Relaxed structures: Fm-3m TaC(100) on Cmcm TiSi2(010)

5 cells of TaC(100) on 4 of TiSi2(010), with [031] along [100]; the film is strained by +1.2% and +0.0% in the plane and +0.1% along its normal. The learned potential PET-MAD placed the film on the substrate, for up to three pairs of terminations. DFT then relaxed up to 6 Å on each side of the interface, with the rest of the substrate held and the rest of the film rigid, and the same atoms of each slab alone.

The strained slab of Fm-3m TaC(100) alone (30 C and 30 Ta atoms), relaxed in r2SCAN+rVV10:
60
Lattice="7.0448 0 0 0 7.1268 0 0 0 25.6" pbc="T T F"
C 0.343 0.175 7.203
C 3.161 1.6 7.203
C 5.979 3.026 7.203
C 1.752 4.451 7.203
C 4.57 5.876 7.203
Ta 5.275 0.888 7.383
Ta 1.048 2.313 7.383
Ta 3.866 3.738 7.383
Ta 6.684 5.164 7.383
Ta 2.457 6.589 7.383
C 5.275 0.887 9.442
C 1.048 2.313 9.442
C 3.866 3.738 9.442
C 6.683 5.164 9.442
C 2.457 6.589 9.442
Ta 0.343 0.175 9.51
Ta 3.161 1.6 9.51
Ta 5.979 3.025 9.51
Ta 1.752 4.451 9.51
Ta 4.57 5.876 9.51
C 0.343 0.175 11.712
Ta 5.274 0.888 11.661
C 3.161 1.6 11.712
Ta 1.047 2.313 11.662
C 5.979 3.026 11.712
Ta 3.865 3.738 11.662
C 1.752 4.451 11.712
Ta 6.684 5.164 11.662
C 4.57 5.876 11.712
Ta 2.456 6.589 11.661
Ta 0.343 0.175 13.908
C 5.274 0.887 13.908
Ta 3.161 1.6 13.908
C 1.048 2.313 13.908
Ta 5.979 3.025 13.908
C 3.865 3.738 13.908
Ta 1.752 4.451 13.908
C 6.683 5.163 13.908
Ta 4.57 5.876 13.908
C 2.457 6.589 13.908
Ta 5.274 0.887 16.078
Ta 1.047 2.312 16.078
Ta 3.865 3.738 16.078
Ta 6.683 5.163 16.078
Ta 2.456 6.588 16.078
C 0.342 0.175 16.153
C 3.16 1.6 16.153
C 5.978 3.026 16.153
C 1.751 4.451 16.153
C 4.569 5.876 16.153
Ta 0.346 0.179 18.208
Ta 3.164 1.604 18.208
Ta 5.982 3.029 18.208
Ta 1.756 4.455 18.208
Ta 4.573 5.88 18.208
C 5.278 0.889 18.426
C 1.051 2.314 18.426
C 3.869 3.739 18.426
C 6.687 5.165 18.426
C 2.46 6.59 18.426

The interface (30 C, 32 Si, 30 Ta and 16 Ti atoms), relaxed in r2SCAN+rVV10:
108
Lattice="7.0448 0 0 0 7.1268 0 0 0 38.4" pbc="T T F"
Si 1.762 0.889 6.669
Si 5.284 0.889 6.669
Si 1.762 4.452 6.669
Si 5.284 4.452 6.669
Ti 0 2.671 7.259
Ti 3.522 2.671 7.259
Ti 0 6.235 7.259
Ti 3.522 6.235 7.259
Si 0.002 0.893 9.211
Si 3.524 0.893 9.211
Si 1.763 2.675 9.233
Si 5.285 2.675 9.233
Si 0.002 4.457 9.211
Si 3.524 4.457 9.211
Si 1.763 6.238 9.233
Si 5.285 6.238 9.233
Ti 1.761 0.891 11.229
Ti 5.284 0.891 11.229
Ti 1.761 4.454 11.229
Ti 5.284 4.454 11.229
Si 0 2.673 11.801
Si 3.522 2.673 11.801
Si 0 6.236 11.801
Si 3.522 6.236 11.801
Si 0 0.891 13.377
Si 3.522 0.891 13.377
Si 0 4.454 13.377
Si 3.522 4.454 13.377
Ti 1.78 2.685 13.947
Ti 5.272 2.69 13.941
Ti 1.768 6.22 13.936
Ti 5.268 6.218 13.954
Si 1.77 0.89 15.889
Si 5.274 0.88 15.927
Si 7.03 2.695 15.908
Si 3.525 2.678 16.008
Si 1.762 4.469 15.999
Si 5.274 4.458 16.036
Si 0.007 6.23 15.957
Si 3.522 6.223 16.026
Ti 0.016 0.935 17.74
Ti 3.542 0.848 17.937
Ti 0.006 4.411 17.934
Si 1.787 2.653 18.179
Ti 3.495 4.506 18.232
Si 5.315 2.447 18.715
Si 1.672 6.489 18.774
Si 5.59 6.304 18.886
C 4.558 1.717 20.553
C 1.682 0.222 20.652
C 0.348 3.155 20.711
C 3.193 4.554 20.656
Ta 6.701 1.079 20.834
Ta 2.48 2.469 20.799
Ta 5.306 3.919 20.849
C 5.963 6.039 20.768
Ta 3.744 6.667 20.794
Ta 1.07 5.137 20.907
Ta 4.561 1.72 22.942
Ta 1.744 0.305 22.954
C 6.673 1.006 22.956
C 2.457 2.43 22.959
Ta 0.34 3.12 23.007
C 5.269 3.862 22.992
Ta 3.152 4.559 22.978
C 1.032 5.287 23.005
Ta 5.975 6.024 22.965
C 3.855 6.713 22.966
C 1.744 0.292 25.185
Ta 6.679 1.016 25.17
C 4.562 1.72 25.175
Ta 2.457 2.433 25.181
C 0.335 3.146 25.204
Ta 5.259 3.858 25.185
C 3.157 4.572 25.19
Ta 1.04 5.279 25.178
C 5.968 6.001 25.197
Ta 3.857 6.71 25.185
Ta 1.745 0.296 27.407
C 6.676 1.008 27.407
Ta 4.563 1.721 27.407
C 2.449 2.434 27.407
Ta 0.336 3.146 27.407
C 5.267 3.859 27.407
Ta 3.154 4.572 27.407
C 1.041 5.285 27.407
Ta 5.972 5.997 27.407
C 3.858 6.71 27.407
Ta 6.676 1.008 29.576
Ta 2.449 2.433 29.576
Ta 5.267 3.859 29.576
Ta 1.04 5.284 29.576
Ta 3.858 6.709 29.576
C 1.744 0.296 29.652
C 4.562 1.721 29.652
C 0.335 3.147 29.652
C 3.153 4.572 29.652
C 5.971 5.997 29.652
Ta 1.748 0.3 31.707
Ta 4.566 1.725 31.707
Ta 0.339 3.15 31.707
Ta 3.157 4.576 31.707
Ta 5.975 6.001 31.707
C 6.68 1.01 31.925
C 2.453 2.435 31.925
C 5.271 3.86 31.925
C 1.044 5.286 31.925
C 3.862 6.711 31.925

The interface (30 C, 32 Si, 30 Ta and 16 Ti atoms), relaxed in r2SCAN+rVV10:
108
Lattice="7.0448 0 0 0 7.1268 0 0 0 38.4" pbc="T T F"
Ti 3.519 0.891 6.745
Ti 7.042 0.891 6.745
Ti 3.519 4.454 6.745
Ti 7.042 4.454 6.745
Si 1.758 2.673 6.927
Si 5.28 2.673 6.927
Si 1.758 6.236 6.927
Si 5.28 6.236 6.927
Si 1.76 0.889 8.656
Si 5.283 0.889 8.656
Si 1.76 4.453 8.656
Si 5.283 4.453 8.656
Ti 0.001 2.67 9.324
Ti 3.523 2.67 9.324
Ti 0.001 6.234 9.324
Ti 3.523 6.234 9.324
Si 0 0.891 11.277
Si 3.522 0.891 11.277
Si 1.761 2.673 11.285
Si 5.284 2.673 11.285
Si 0 4.454 11.277
Si 3.522 4.454 11.277
Si 1.761 6.236 11.285
Si 5.284 6.236 11.285
Ti 1.761 0.891 13.264
Ti 5.284 0.891 13.264
Ti 1.761 4.454 13.264
Ti 5.284 4.454 13.264
Si 3.524 2.653 13.847
Si 7.044 2.674 13.814
Si 0.001 6.234 13.814
Si 3.52 6.255 13.848
Si -0.001 0.89 15.382
Si 0.001 4.454 15.391
Si 3.522 4.454 15.386
Si 3.522 0.891 15.5
Ti 1.73 2.662 16.011
Ti 5.279 2.699 16.011
Ti 1.766 6.21 16.01
Ti 5.312 6.244 16.006
Si 1.752 0.834 18.018
Si 5.288 0.942 18.005
Si 3.463 2.679 18.041
Si 1.741 4.406 18.015
Si 5.303 4.501 18.016
Si 3.58 6.226 18.041
Si 6.992 2.673 18.058
Si 0.05 6.23 18.054
Ta 3.527 0.891 20.075
C 5.624 0.183 20.696
C 1.438 1.611 20.698
C 4.239 3.017 20.691
C 2.822 5.904 20.69
Ta 6.308 2.332 20.76
Ta 2.12 3.702 20.76
C 0.008 4.46 20.767
Ta 4.946 5.22 20.761
Ta 0.751 6.59 20.759
Ta 5.623 0.201 22.915
C 3.531 0.898 22.914
Ta 1.438 1.591 22.915
C 6.353 2.325 22.918
Ta 4.217 3.009 22.916
C 2.121 3.749 22.913
Ta 0.01 4.461 22.925
C 4.942 5.172 22.913
Ta 2.847 5.915 22.914
C 0.71 6.596 22.916
Ta 6.344 2.314 25.116
Ta 2.127 3.744 25.115
Ta 4.935 5.177 25.116
Ta 0.718 6.606 25.114
C 5.642 0.182 25.159
Ta 3.531 0.897 25.178
C 1.421 1.612 25.159
C 4.237 3.034 25.158
C 0.009 4.46 25.158
C 2.825 5.888 25.157
Ta 5.645 0.184 27.372
C 3.531 0.897 27.372
Ta 1.418 1.61 27.372
C 6.349 2.322 27.372
Ta 4.236 3.035 27.372
C 2.122 3.748 27.372
Ta 0.009 4.46 27.372
C 4.94 5.173 27.372
Ta 2.827 5.886 27.372
C 0.713 6.598 27.372
Ta 3.531 0.897 29.542
Ta 6.349 2.322 29.542
Ta 2.122 3.747 29.542
Ta 4.94 5.173 29.542
Ta 0.713 6.598 29.542
C 5.644 0.185 29.617
C 1.417 1.61 29.617
C 4.235 3.035 29.617
C 0.008 4.461 29.617
C 2.826 5.886 29.617
Ta 5.648 0.188 31.672
Ta 1.421 1.614 31.672
Ta 4.239 3.039 31.672
Ta 0.012 4.464 31.672
Ta 2.83 5.89 31.672
C 3.535 0.898 31.89
C 6.353 2.324 31.89
C 2.126 3.749 31.89
C 4.944 5.175 31.89
C 0.717 6.6 31.89
